Relaxed point defects in InCuTe2 (Pmc21)

Each is one defect in a periodic cell, named by the atoms that it adds and removes. Nearby atoms may have rearranged, and its site needn't be the most stable one. Unless it was free, the lattice is the bulk crystal's, which may come from another functional.

One Te vacancy (Cu12In12Te23, charge -2), relaxed in r2SCAN+rVV10:
47
Lattice="0 7.5605 -7.2143 0 7.5605 7.2143 13.1223 0 0" pbc="T T T"
Te 2.175 6.416 -4.575
Te 6.508 6.479 -4.617
Te 10.975 6.472 -4.625
Te 8.752 9.867 -4.39
Te 4.357 10.032 -4.326
Te 0.044 10.062 -4.329
In 4.375 4.932 -3.626
In 13.102 4.93 -3.606
In 8.74 5.038 -3.649
Cu 2.191 8.824 -3.614
Cu 6.517 8.878 -3.599
Cu 11.002 8.883 -3.626
Te 2.19 1.014 -0.961
Te 10.936 1.051 -1.003
Te 2.191 8.682 -1.009
Te 6.552 8.655 -1.025
Te 10.961 8.661 -1.045
Te 0.015 12.753 -0.956
Te 4.355 12.763 -0.887
Te 4.465 5.128 -0.792
Te 13.056 5.148 -0.771
Te 8.761 5.209 -0.818
Te 8.743 12.744 -0.784
Cu 2.207 6.201 -0.579
In 8.76 2.522 0.021
In 8.758 10.07 -0.004
In 4.386 10.155 -0.023
In 13.121 10.166 -0.019
Cu 6.518 13.8 0.026
Cu 10.984 13.776 0.019
In -0.001 2.449 0.121
In 4.393 2.439 0.116
Cu 6.62 6.326 0.074
Cu 10.884 6.351 0.064
Cu 2.161 13.708 0.079
Te 6.527 6.379 2.623
Te 10.925 6.381 2.615
Te 4.396 9.776 2.797
Te 13.089 9.776 2.799
Te 8.751 9.892 2.816
In 0.618 5.558 3.198
In 3.763 5.484 3.296
In 8.732 5.028 3.587
Cu 6.608 8.739 3.62
Cu 10.882 8.728 3.633
Cu 2.179 9.198 3.819
Te 6.583 8.621 6.199

One Cu vacancy (Cu11In12Te24, charge -1), relaxed in r2SCAN+rVV10:
47
Lattice="0 7.5605 -7.2143 0 7.5605 7.2143 13.1223 0 0" pbc="T T T"
Te 2.179 6.421 -4.738
Te 6.542 6.439 -4.653
Te 10.948 6.441 -4.655
Te 0.014 9.89 -4.419
Te 4.343 9.883 -4.418
Te 8.744 9.887 -4.414
In 0.05 5.037 -3.609
In 4.313 5.036 -3.609
In 8.746 5.022 -3.629
Cu 2.172 8.721 -3.587
Cu 6.541 8.815 -3.607
Cu 10.944 8.814 -3.603
Te 6.549 1.103 -1.035
Te 10.948 1.103 -1.035
Te 2.186 8.679 -1.011
Te 6.55 8.677 -1.032
Te 10.953 8.678 -1.03
Te 4.369 5.227 -0.794
Te 8.745 5.224 -0.814
Te 13.12 5.226 -0.796
Te 0.094 12.827 -0.788
Te 4.284 12.83 -0.786
Te 8.749 12.786 -0.808
In 0.051 2.535 -0.028
In 4.322 2.535 -0.029
In 8.749 2.532 -0.021
Cu 2.181 6.313 0.014
Cu 6.558 6.306 -0.001
Cu 10.93 6.307 -0.002
In 8.751 10.102 -0.02
In 0.002 10.172 -0.018
In 4.374 10.168 -0.021
Cu 6.521 13.81 -0.028
Cu 10.979 13.808 -0.032
Te 6.548 6.446 2.57
Te 10.944 6.448 2.569
Te 2.183 6.456 2.584
Te 0 9.913 2.796
Te 4.363 9.908 2.795
Te 8.742 9.891 2.792
In 4.369 4.998 3.649
In 8.747 5.018 3.596
Cu 6.544 8.822 3.605
Cu 10.938 8.825 3.602
In 13.12 5.002 3.652
Cu 2.178 8.837 3.66
Te 2.186 8.607 6.213

One In vacancy (Cu12In11Te24, charge -3), loosely relaxed in r2SCAN+rVV10:
47
Lattice="0 7.5605 -7.2143 0 7.5605 7.2143 13.1223 0 0" pbc="T T T"
Te 2.168 6.473 -4.656
Te 0 9.909 -4.704
Te 6.561 6.429 -4.643
Te 10.951 6.476 -4.65
Te 4.342 9.892 -4.432
Te 8.774 9.895 -4.427
In 4.325 5.024 -3.607
In 8.794 5.022 -3.605
Cu 6.557 8.832 -3.626
Cu 2.06 8.876 -3.625
Cu 11.058 8.887 -3.622
In 0 5.083 -3.452
Te 2.174 8.659 -1.051
Te 1.957 1.212 -0.955
Te 6.566 1.153 -1.03
Te 11.181 1.211 -0.963
Te 6.566 8.67 -1.039
Te 10.955 8.658 -1.048
Te 4.354 5.203 -0.793
Te 8.789 5.199 -0.792
Te 0.003 12.77 -0.826
Te 4.361 12.809 -0.819
Te 8.778 12.809 -0.82
Te 0.013 4.985 -0.732
In 4.214 2.449 -0.081
In 8.919 2.446 -0.075
Cu 2.089 6.28 -0.024
Cu 6.575 6.269 -0.028
Cu 11.054 6.275 -0.036
In 0.003 10.115 0.019
In 4.349 10.112 -0.024
In 8.782 10.113 -0.026
Cu 6.569 13.886 -0.022
Cu 2.174 13.956 -0.048
Cu 10.957 13.964 -0.039
Te 6.557 6.443 2.56
Te 2.14 6.466 2.571
Te 10.983 6.462 2.562
Te 4.346 9.884 2.8
Te 8.779 9.885 2.797
Te 13.12 9.954 2.806
In -0.001 4.844 3.572
In 4.326 5.022 3.57
In 8.793 5.026 3.568
Cu 6.562 8.829 3.6
Cu 2.17 8.801 3.719
Cu 10.95 8.796 3.711

One In vacancy (Cu12In11Te24, charge -2, atomic moments summing to 0.8 μB), relaxed in r2SCAN+rVV10:
47
Lattice="0 7.5605 -7.2143 0 7.5605 7.2143 13.1223 0 0" pbc="T T T"
Te 2.159 6.478 -4.653
Te 13.12 9.933 -4.706
Te 6.559 6.445 -4.647
Te 10.961 6.477 -4.65
Te 4.342 9.892 -4.429
Te 8.769 9.896 -4.423
Cu 2.06 8.882 -3.653
Cu 11.053 8.889 -3.656
In 4.333 5.039 -3.605
In 8.782 5.038 -3.603
Cu 6.554 8.839 -3.627
In 0 5.064 -3.458
Te 2.155 8.646 -1.074
Te 10.968 8.645 -1.074
Te 6.566 1.134 -1.026
Te 1.949 1.225 -0.962
Te 11.181 1.225 -0.969
Te 6.563 8.67 -1.042
Te 4.372 5.195 -0.79
Te 8.776 5.188 -0.786
Te 0.008 12.781 -0.81
Te 4.353 12.806 -0.81
Te 8.794 12.808 -0.812
Te 0.013 4.99 -0.711
In 4.228 2.433 -0.075
In 8.901 2.427 -0.068
Cu 2.115 6.266 -0.042
Cu 6.577 6.281 -0.026
Cu 11.031 6.263 -0.047
In 0 10.108 0.025
In 4.343 10.094 -0.013
In 8.781 10.097 -0.016
Cu 6.573 13.866 -0.027
Cu 2.17 13.962 -0.046
Cu 10.969 13.971 -0.041
Te 2.145 6.47 2.562
Te 6.558 6.454 2.562
Te 10.978 6.467 2.559
Te 0.004 9.939 2.815
Te 4.352 9.892 2.809
Te 8.779 9.892 2.808
In 13.12 4.869 3.59
In 4.331 5.026 3.574
In 8.787 5.032 3.572
Cu 6.564 8.83 3.61
Cu 2.18 8.795 3.716
Cu 10.947 8.793 3.708

One interstitial Te atom (Cu12In12Te25, charge -2), loosely relaxed in r2SCAN+rVV10:
49
Lattice="0 7.5605 -7.2143 0 7.5605 7.2143 13.1223 0 0" pbc="T T T"
Te 2.407 6.441 -4.699
Te 6.329 6.361 -4.613
Te 10.718 6.45 -4.626
Te 0.251 8.86 -4.638
Te 8.367 9.525 -4.414
Te 4.311 9.994 -4.443
In 0.009 5.248 -3.694
Cu 10.84 8.894 -3.687
In 4.294 4.751 -3.559
In 8.565 5.091 -3.562
Cu 6.214 8.653 -3.51
Cu 2.436 8.702 -3.428
Te 10.924 1.173 -1.082
Te 10.944 8.736 -1.123
Te 6.557 8.617 -1.003
Te 2.183 8.625 -0.936
Te 8.769 12.783 -0.88
Te 4.402 5.202 -0.764
Te 13.115 5.216 -0.828
Te 4.399 12.753 -0.805
Te 8.813 5.22 -0.746
Te 13.117 12.907 -0.713
In 13.105 10.176 -0.058
Cu 2.253 13.936 -0.05
In 0.023 2.524 0.05
In 4.414 2.503 -0.039
Cu 2.171 6.226 0.027
Cu 6.603 6.261 0.029
Cu 11 6.441 0.033
In 4.393 10.07 0.015
In 8.75 10.139 -0.029
Cu 6.592 13.804 0.04
Cu 10.868 13.95 0.024
In 8.743 2.51 0.087
Te 11.39 3.641 2.545
Te 10.864 7.105 2.517
Te 2.175 6.437 2.576
Te 6.661 6.37 2.577
Te 4.423 9.68 2.788
Te 8.624 10.026 2.797
Te 0.063 10.091 2.772
In 8.958 4.867 3.458
Cu 2.142 8.817 3.541
In 4.416 5.078 3.602
Cu 6.613 8.688 3.635
Cu 10.926 9.364 3.645
In 12.917 5.579 3.704
Te 2.232 8.694 6.085
Te 6.588 8.598 6.185

One interstitial Te atom (Cu12In12Te25, charge -1, atomic moments summing to 0.7 μB), relaxed in r2SCAN+rVV10:
49
Lattice="0 7.5605 -7.2143 0 7.5605 7.2143 13.1223 0 0" pbc="T T T"
Te 0.202 8.942 -4.664
Te 2.319 6.36 -4.63
Te 6.393 6.373 -4.643
Te 10.771 6.402 -4.626
Te 8.373 9.632 -4.404
Te 4.306 9.949 -4.438
Cu 10.799 8.86 -3.712
In 4.364 4.799 -3.56
In 13.099 5.141 -3.619
In 8.596 5.053 -3.543
Cu 6.248 8.641 -3.517
Cu 2.385 8.677 -3.472
Te 10.909 1.173 -1.053
Te 10.945 8.757 -1.138
Te 6.558 8.623 -0.996
Te 2.197 8.654 -0.966
Te 8.756 12.803 -0.872
Te 4.411 5.212 -0.777
Te 13.109 5.214 -0.785
Te 4.396 12.762 -0.79
Te 8.806 5.23 -0.733
Te 0.011 12.919 -0.722
In 13.118 10.189 -0.086
In 0.049 2.492 -0.018
In 4.403 2.52 -0.032
Cu 2.185 6.248 -0.025
Cu 6.602 6.269 0.049
Cu 10.985 6.46 0.014
In 4.402 10.087 0.015
In 8.748 10.152 -0.045
Cu 2.249 13.904 0.018
Cu 6.582 13.851 0.005
Cu 10.884 13.916 0.018
In 8.729 2.532 0.086
Te 2.232 6.441 2.534
Te 10.843 7.061 2.517
Te 11.413 3.671 2.582
Te 6.647 6.352 2.594
Te 4.392 9.727 2.791
Te 0.046 10.038 2.752
Te 8.611 9.993 2.78
In 8.955 4.913 3.501
Cu 2.142 8.799 3.55
In 4.418 5.036 3.627
Cu 6.567 8.689 3.609
In 12.982 5.634 3.701
Cu 10.901 9.327 3.669
Te 2.252 8.655 6.096
Te 6.58 8.642 6.164

One interstitial In atom (Cu12In13Te24, charge +1), relaxed in r2SCAN+rVV10:
49
Lattice="0 7.5605 -7.2143 0 7.5605 7.2143 13.1223 0 0" pbc="T T T"
Te 6.541 6.444 -4.656
Te 10.941 6.496 -4.658
Te 2.208 6.442 -4.645
Te 0.14 9.857 -4.378
Te 4.382 9.905 -4.425
Te 8.62 9.854 -4.386
In 8.754 5.045 -3.671
In 13.117 5.039 -3.659
Cu 10.938 8.911 -3.676
In 4.377 4.995 -3.612
Cu 2.291 8.748 -3.54
Cu 6.467 8.747 -3.547
Te 10.935 8.681 -1.084
Te 10.945 1.109 -1.027
Te 2.193 8.652 -1.003
Te 6.553 8.661 -1.013
Te 8.697 5.232 -0.855
Te 0.036 5.234 -0.846
Te 4.374 5.208 -0.812
Te 4.369 12.745 -0.812
Te 0.005 12.784 -0.767
Te 8.742 12.785 -0.765
In 0.155 2.481 -0.072
In 8.611 2.478 -0.082
In 4.38 2.54 -0.012
Cu 2.203 6.29 -0.006
Cu 6.539 6.299 0
Cu 10.924 6.343 0.027
In -0.001 10.094 -0.017
In 4.375 10.088 0.003
In 8.748 10.093 -0.018
Cu 2.206 13.825 0.02
Cu 6.533 13.819 0.01
Cu 10.935 13.863 -0.001
In 10.937 3.849 1.304
Te 2.203 6.473 2.547
Te 6.543 6.466 2.553
Te 10.932 6.582 2.696
Te 0.021 9.914 2.789
Te 4.376 9.896 2.796
Te 8.72 9.918 2.791
In 4.37 5.018 3.597
Cu 2.196 8.827 3.591
Cu 6.548 8.818 3.59
In 0.072 5.038 3.655
In 8.675 5.034 3.657
Cu 10.929 9.009 3.674
Te 2.268 8.589 6.137
Te 6.489 8.585 6.133

Te in place of one Cu atom (Cu11In12Te25, charge +1), loosely relaxed in r2SCAN+rVV10:
48
Lattice="0 7.5605 -7.2143 0 7.5605 7.2143 13.1223 0 0" pbc="T T T"
Te 6.558 6.499 -4.613
Te 10.932 6.497 -4.624
Te 4.413 9.92 -4.457
Te 2.18 6.518 -4.389
Te 8.754 9.914 -4.409
Te 13.104 9.913 -4.449
In 4.441 4.989 -3.556
In 8.748 5.038 -3.618
In 13.043 4.983 -3.562
Cu 10.931 8.849 -3.591
Cu 6.577 8.855 -3.589
Cu 2.201 8.989 -3.602
Te 2.181 1.195 -1.06
Te 6.545 1.17 -1.057
Te 10.949 1.181 -1.056
Te 6.638 8.616 -1.052
Te 10.871 8.603 -1.057
Te 2.195 8.691 -1.061
Te 4.845 12.59 -0.954
Te 12.611 12.575 -0.962
Te 8.754 5.184 -0.819
Te 4.401 5.296 -0.771
Te 13.096 5.286 -0.779
Te 8.735 12.821 -0.826
In 4.336 2.603 -0.053
In 8.743 2.539 0.001
In 0.034 2.601 -0.044
Cu 2.18 6.335 0.017
Cu 6.621 6.288 -0.003
Cu 10.885 6.284 0.01
In 4.448 9.975 0.005
In 13.06 9.97 -0.001
In 8.759 10.128 -0.019
Cu 6.683 14.023 0.077
Cu 10.79 14.032 0.064
Te 2.169 12.863 0.163
Te 6.595 6.503 2.537
Te 10.894 6.508 2.545
Te 2.177 6.537 2.589
Te 4.389 9.898 2.803
Te 8.748 9.934 2.782
Te 13.101 9.893 2.795
In 4.39 5.052 3.448
In 13.092 5.048 3.454
In 8.744 5.035 3.575
Cu 6.582 8.845 3.595
Cu 2.182 8.93 3.623
Cu 10.91 8.851 3.603

Te in place of one In atom (Cu12In11Te25, charge +1), relaxed in r2SCAN+rVV10:
48
Lattice="0 7.5605 -7.2143 0 7.5605 7.2143 13.1223 0 0" pbc="T T T"
Te 6.554 6.454 -4.652
Te 2.197 6.451 -4.637
Te 10.912 6.451 -4.636
Te 4.375 9.892 -4.42
Te 8.733 9.892 -4.429
Te 13.108 9.865 -4.253
In 4.382 5.007 -3.62
In 8.727 5.006 -3.624
In 13.114 5.036 -3.634
Cu 2.197 8.819 -3.603
Cu 6.556 8.811 -3.607
Cu 10.899 8.814 -3.592
Te 2.206 8.689 -1.041
Te 6.564 8.666 -1.047
Te 10.921 8.694 -1.039
Te 4.372 5.221 -0.814
Te 8.741 5.233 -0.818
Te 0.005 5.468 -0.838
Te 4.374 12.81 -0.818
Te 8.743 12.804 -0.827
Te 13.111 12.757 -0.802
In 4.402 2.546 -0.01
Te 0.046 2.636 -0.044
In 8.746 2.553 -0.023
Cu 2.233 6.35 0.007
Cu 6.55 6.305 -0.009
Cu 10.889 6.35 0.003
In 0.003 10.089 0.009
In 4.396 10.125 -0.013
In 8.726 10.127 -0.007
Cu 2.167 13.789 0.033
Cu 10.93 13.811 0.03
Cu 6.564 13.862 -0.003
Te 2.184 6.448 2.568
Te 10.929 6.448 2.563
Te 6.548 6.458 2.553
Te 4.371 9.895 2.79
Te 8.738 9.889 2.795
Te 13.12 9.894 2.819
In 4.379 5.011 3.589
In 8.729 5.014 3.578
In 13.118 5.033 3.605
Cu 2.189 8.806 3.607
Cu 6.549 8.814 3.597
Cu 10.93 8.806 3.605
Te 2.295 8.534 6.128
Te 10.851 8.542 6.124
Te 6.57 8.66 6.16

Cu in place of one Te atom (Cu13In12Te23, charge +1), relaxed in r2SCAN+rVV10:
48
Lattice="0 7.5605 -7.2143 0 7.5605 7.2143 13.1223 0 0" pbc="T T T"
Te 2.086 6.464 -4.706
Te 6.555 6.478 -4.668
Te 11.029 6.494 -4.693
Te 4.383 9.969 -4.461
Te 8.742 9.964 -4.468
Cu 13.12 9.594 -4.165
In 4.343 5.076 -3.625
In 8.775 5.079 -3.634
Cu 2.319 8.744 -3.614
Cu 6.559 8.837 -3.619
Cu 10.809 8.776 -3.597
In 13.116 4.978 -3.489
Te 2.123 8.687 -1.086
Te 6.567 8.684 -1.05
Te 11.005 8.672 -1.076
Te 2.134 1.115 -0.991
Te 11.031 1.176 -0.994
Te 13.085 12.812 -0.957
Te 4.363 5.262 -0.814
Te 8.782 5.258 -0.824
Te 4.367 12.799 -0.816
Te 8.753 12.807 -0.816
Te 0.021 5.107 -0.688
In 4.372 2.547 -0.077
In 8.764 2.551 -0.081
Cu 2.143 13.831 -0.076
Cu 10.931 13.919 -0.062
Cu 2.163 6.336 0.025
Cu 6.576 6.317 -0.028
Cu 10.987 6.312 0.012
In 4.355 10.108 -0.041
In 8.773 10.111 -0.046
In 0.001 10.207 0
Cu 6.558 13.881 -0.021
In 0.035 2.451 0.464
Te 6.555 6.513 2.542
Te 2.077 6.412 2.598
Te 11.012 6.421 2.588
Te 4.318 9.921 2.786
Te 8.796 9.924 2.782
Te 13.117 9.912 2.783
In 13.089 4.633 3.449
Cu 6.556 8.899 3.54
In 4.351 5.107 3.579
In 8.75 5.097 3.579
Cu 2.139 8.811 3.633
Cu 10.961 8.807 3.618
Te 6.57 8.67 6.12

Cu in place of one Te atom (Cu13In12Te23, charge -1), loosely relaxed in r2SCAN+rVV10:
48
Lattice="0 7.5605 -7.2143 0 7.5605 7.2143 13.1223 0 0" pbc="T T T"
Te 6.568 6.493 -4.682
Te 2.027 6.662 -4.685
Te 11.116 6.655 -4.706
Cu 13.09 8.884 -4.485
Te 4.351 9.995 -4.454
Te 8.748 9.998 -4.466
In 8.851 5.145 -3.65
Cu 6.55 8.872 -3.669
In 4.29 5.156 -3.634
In 0.009 4.995 -3.518
Cu 2.239 8.943 -3.467
Cu 10.802 8.881 -3.462
Te 6.539 1.172 -1.062
Te 6.562 8.695 -1.091
Te 2.141 8.641 -0.949
Te 10.982 8.637 -0.949
Te 13.107 12.798 -0.902
Te 4.366 5.265 -0.81
Te 8.781 5.252 -0.826
Te 4.363 12.799 -0.823
Te 8.741 12.81 -0.833
Te 0.014 5.016 -0.749
In 4.278 2.538 -0.085
In 8.804 2.529 -0.095
In 8.755 10.126 -0.05
Cu 2.156 13.892 -0.054
Cu 6.551 13.912 -0.052
Cu 10.935 13.912 -0.069
Cu 6.58 6.342 -0.039
In 4.366 10.114 -0.044
Cu 2.137 6.236 0.071
Cu 11.006 6.224 0.065
In 0.001 10.224 0.054
In 13.077 2.235 0.346
Te 6.578 6.575 2.54
Te 1.965 6.224 2.629
Te 11.213 6.19 2.621
Te 0.001 9.884 2.813
Te 4.312 9.978 2.775
Te 8.812 9.962 2.766
Cu 10.944 8.649 3.445
In 4.337 5.161 3.547
In 8.824 5.165 3.538
Cu 2.188 8.678 3.47
In 0.102 3.861 3.629
Cu 6.557 8.971 3.57
Te 2.174 8.647 6.048
Te 10.901 8.654 6.016

Cu in place of one Te atom (Cu13In12Te23, charge -3), loosely relaxed in r2SCAN+rVV10:
48
Lattice="0 7.5605 -7.2143 0 7.5605 7.2143 13.1223 0 0" pbc="T T T"
Te 11.071 6.528 -4.669
Te 2.353 6.349 -4.573
Te 6.49 6.4 -4.607
Te 8.814 9.812 -4.411
Te 0.152 10.283 -4.439
Te 4.419 9.861 -4.291
In 0.115 5.019 -3.693
In 8.771 5.149 -3.677
Cu 2.136 8.789 -3.733
Cu 11.156 8.968 -3.68
Cu 6.617 8.751 -3.589
In 4.463 4.508 -3.156
Te 1.982 8.656 -1.13
Te 10.9 8.733 -1.085
Te 0.056 12.854 -1.123
Te 6.418 1.159 -0.981
Te 6.548 8.616 -1.017
Te 12.87 5.116 -0.894
Te 8.6 5.222 -0.819
Te 8.792 12.792 -0.769
Te 4.387 12.65 -0.689
Te 4.029 5.532 -0.104
In 13.064 10.291 -0.104
In 13.105 2.447 0.029
In 8.694 2.528 -0.009
Cu 10.755 6.383 -0.005
In 4.249 9.958 -0.04
In 8.686 10.108 0.011
Cu 11.058 13.839 -0.032
Cu 6.566 13.875 0.038
In 4.267 2.708 0.137
Cu 1.613 6.446 0.14
Cu 2.135 13.783 0.071
Cu 6.501 6.338 0.219
Cu 3.085 6.772 2.081
Te 11.058 6.481 2.541
Te 4.187 9.097 2.602
Te 13.037 9.876 2.721
In 0.813 5.821 2.832
Te 6.793 6.279 2.777
Te 8.632 9.96 2.829
In 9.022 4.935 3.631
In 4.161 5.113 3.643
Cu 1.918 8.512 3.589
Cu 10.82 8.835 3.552
Cu 6.525 8.693 3.654
Te 10.882 8.654 6.14
Te 2.195 8.607 6.18

Cu in place of one Te atom (Cu13In12Te23, charge -2, atomic moments summing to 0.6 μB), relaxed in r2SCAN+rVV10:
48
Lattice="0 7.5605 -7.2143 0 7.5605 7.2143 13.1223 0 0" pbc="T T T"
Te 11.067 6.521 -4.672
Te 2.334 6.36 -4.597
Te 6.472 6.412 -4.61
Te 8.8 9.817 -4.416
Te 0.12 10.259 -4.401
Te 4.374 9.855 -4.276
In 0.103 5.024 -3.685
In 8.768 5.161 -3.677
Cu 2.101 8.767 -3.691
Cu 11.12 8.946 -3.668
Cu 6.593 8.782 -3.598
In 4.41 4.586 -3.214
Te 2.006 8.655 -1.076
Te 10.896 8.722 -1.079
Te 0.048 12.851 -1.108
Te 6.429 1.15 -0.987
Te 6.537 8.623 -1.022
Te 12.879 5.101 -0.884
Te 8.624 5.23 -0.821
Te 4.362 12.673 -0.764
Te 8.775 12.788 -0.76
Te 4.096 5.45 -0.132
In 13.049 10.278 -0.104
In 8.694 2.535 -0.01
Cu 10.782 6.381 -0.003
In 4.272 9.991 -0.011
In 8.689 10.105 0.014
Cu 11.038 13.835 -0.032
Cu 6.524 13.859 0.034
In 13.079 2.434 0.06
In 4.259 2.623 0.139
Cu 1.694 6.378 0.054
Cu 2.138 13.784 0.051
Cu 6.53 6.343 0.191
Cu 3.046 6.794 2.062
Te 11.075 6.503 2.539
Te 6.856 6.316 2.746
Te 4.188 9.13 2.654
Te 13.034 9.892 2.714
Te 8.651 9.979 2.832
In 0.786 5.818 2.997
In 4.292 5.122 3.543
Cu 1.891 8.509 3.583
Cu 6.553 8.717 3.647
Cu 10.834 8.855 3.564
In 9.06 4.926 3.651
Te 10.871 8.647 6.146
Te 2.16 8.603 6.176

Cu in place of one In atom (Cu13In11Te24, charge -2), relaxed in r2SCAN+rVV10:
48
Lattice="0 7.5605 -7.2143 0 7.5605 7.2143 13.1223 0 0" pbc="T T T"
Te 2.164 6.448 -4.662
Te 10.954 6.451 -4.656
Te 6.556 6.438 -4.634
Te 13.119 9.881 -4.633
Te 4.358 9.892 -4.428
Te 8.753 9.896 -4.428
In 4.338 5.018 -3.61
In 8.776 5.02 -3.609
Cu 2.116 8.838 -3.638
Cu 6.556 8.826 -3.606
Cu 10.993 8.847 -3.641
In -0.001 5.033 -3.485
Te 2.166 8.665 -1.058
Te 10.956 8.662 -1.06
Te 6.562 1.134 -1.034
Te 2.006 1.204 -0.968
Te 11.118 1.209 -0.97
Te 6.562 8.682 -1.026
Te 4.357 5.222 -0.796
Te 8.763 5.219 -0.796
Te 4.351 12.81 -0.81
Te 8.766 12.813 -0.812
Te 13.113 12.784 -0.838
Te 0 5.028 -0.723
In 4.268 2.491 -0.058
In 8.856 2.49 -0.056
Cu 0 2.55 -0.013
Cu 2.117 6.288 -0.013
Cu 6.56 6.294 -0.002
Cu 11.001 6.286 -0.014
In 0 10.122 0.006
In 4.343 10.114 -0.019
In 8.782 10.115 -0.021
Cu 2.153 13.939 -0.041
Cu 6.557 13.873 -0.002
Cu 10.952 13.953 -0.036
Te 6.556 6.446 2.576
Te 2.154 6.457 2.573
Te 10.961 6.464 2.574
Te 0.002 9.921 2.805
Te 4.345 9.883 2.803
Te 8.775 9.886 2.801
In 13.117 4.889 3.562
In 4.34 5.016 3.585
In 8.776 5.021 3.582
Cu 6.56 8.831 3.6
Cu 2.168 8.8 3.695
Cu 10.953 8.811 3.694

Cu in place of one In atom (Cu13In11Te24, charge -1, atomic moments summing to 0.8 μB), relaxed in r2SCAN+rVV10:
48
Lattice="0 7.5605 -7.2143 0 7.5605 7.2143 13.1223 0 0" pbc="T T T"
Te 2.157 6.464 -4.662
Te 10.957 6.464 -4.657
Te 6.56 6.452 -4.641
Te 13.118 9.902 -4.624
Te 4.363 9.903 -4.419
Te 8.75 9.909 -4.416
Cu 2.122 8.854 -3.654
Cu 10.989 8.859 -3.656
In 4.345 5.037 -3.609
In 8.768 5.035 -3.605
Cu 6.556 8.831 -3.607
In 13.119 5.037 -3.493
Te 2.152 8.651 -1.072
Te 10.963 8.652 -1.073
Te 6.559 1.114 -1.032
Te 2.008 1.217 -0.982
Te 11.112 1.221 -0.983
Te 6.558 8.674 -1.03
Te 4.369 5.21 -0.793
Te 8.756 5.207 -0.789
Te 4.343 12.804 -0.803
Te 8.778 12.809 -0.803
Te 13.118 12.789 -0.828
Te 0.002 5.015 -0.714
Cu 0 2.53 0
In 4.283 2.48 -0.042
In 8.835 2.477 -0.038
Cu 2.129 6.274 -0.036
Cu 6.562 6.292 -0.002
Cu 10.994 6.274 -0.037
In 4.339 10.094 -0.007
In 8.776 10.097 -0.01
In 13.119 10.111 0.019
Cu 2.154 13.949 -0.044
Cu 6.558 13.856 -0.01
Cu 10.96 13.958 -0.039
Te 2.154 6.453 2.556
Te 6.554 6.457 2.576
Te 10.962 6.461 2.556
Te 0.003 9.915 2.817
Te 4.348 9.891 2.818
Te 8.778 9.892 2.814
In 13.116 4.919 3.575
In 4.344 5.03 3.588
In 8.77 5.037 3.587
Cu 6.562 8.831 3.607
Cu 2.171 8.782 3.68
Cu 10.953 8.791 3.679

In in place of one Te atom (Cu12In13Te23, charge +1), relaxed in r2SCAN+rVV10:
48
Lattice="0 7.5605 -7.2143 0 7.5605 7.2143 13.1223 0 0" pbc="T T T"
Te 2.122 6.477 -4.692
Te 6.556 6.499 -4.682
Te 10.983 6.476 -4.689
Te 4.345 9.969 -4.455
Te 8.759 9.968 -4.456
In 0.004 9.579 -4.21
Cu 6.548 8.86 -3.656
In 4.373 5.088 -3.598
In 8.733 5.073 -3.607
In 13.113 4.997 -3.531
Cu 2.414 8.658 -3.461
Cu 10.691 8.663 -3.469
Te 6.545 1.137 -1.07
Te 6.569 8.676 -1.09
Te 2.161 8.663 -0.962
Te 10.973 8.67 -0.974
Te 8.777 5.246 -0.804
Te 4.384 5.264 -0.793
Te 4.386 12.797 -0.81
Te 8.742 12.809 -0.827
Te 0.019 5.1 -0.748
Te 13.118 12.89 -0.735
In 4.323 2.542 -0.077
In 8.776 2.527 -0.08
Cu 2.229 13.936 -0.051
Cu 2.159 6.274 0.017
Cu 6.588 6.329 -0.025
Cu 10.996 6.276 -0.008
In 4.398 10.118 -0.027
In 8.734 10.133 -0.04
In 0.006 10.223 0.012
Cu 6.564 13.898 -0.037
Cu 10.89 13.941 -0.048
In 13.089 2.338 0.185
Te 6.561 6.511 2.542
Te 2.109 6.405 2.575
Te 11.036 6.4 2.555
Te 0.002 9.9 2.786
Te 8.744 9.942 2.767
Te 4.357 9.958 2.781
Cu 2.205 8.803 3.503
Cu 10.915 8.805 3.474
In 4.362 5.11 3.592
In 8.77 5.117 3.574
Cu 6.542 8.874 3.567
In 0.01 4.812 3.71
Te 10.917 8.673 6.035
Te 2.178 8.68 6.067

In in place of one Te atom (Cu12In13Te23, charge +3), relaxed in r2SCAN+rVV10:
48
Lattice="0 7.5605 -7.2143 0 7.5605 7.2143 13.1223 0 0" pbc="T T T"
Te 2.164 6.403 -4.655
Te 6.501 6.478 -4.663
Te 10.944 6.467 -4.647
Te 4.327 9.909 -4.372
Te 8.723 9.868 -4.408
Te 13.096 9.919 -4.344
Cu 2.155 8.764 -3.663
In 4.354 5.012 -3.586
In 13.093 5.035 -3.557
In 8.707 5.07 -3.606
Cu 6.521 8.83 -3.621
Cu 10.901 8.805 -3.598
Te 6.547 8.648 -1.056
Te 10.903 1.094 -1.03
Te 10.913 8.639 -1.039
Te 2.168 8.735 -1.03
Te 4.374 12.809 -0.874
Te 4.416 5.164 -0.751
Te 8.734 5.229 -0.79
Te 8.734 12.758 -0.764
Te 13.1 12.806 -0.817
Te 13.068 5.182 -0.714
Cu 2.193 6.301 -0.403
In 4.369 2.452 0.03
In 8.723 2.543 0.001
Cu 6.58 6.322 0.014
Cu 10.888 6.317 0.04
In 4.409 10.147 -0.039
In 8.725 10.071 0.01
In 13.04 10.133 -0.022
Cu 2.186 13.825 -0.015
Cu 6.551 13.873 -0.009
Cu 10.911 13.875 0.002
In 13.08 2.465 0.06
In 2.108 6.955 2.204
Te 6.537 6.429 2.56
Te 10.877 6.443 2.584
Te 4.426 9.854 2.778
Te 8.737 9.932 2.823
Te 13.054 9.87 2.798
In 4.18 5.107 3.498
In 0.06 5.104 3.57
Cu 6.605 8.761 3.592
Cu 10.881 8.783 3.614
In 8.692 4.979 3.66
Cu 2.183 9.172 3.675
Te 2.158 8.634 6.154
Te 6.561 8.65 6.164
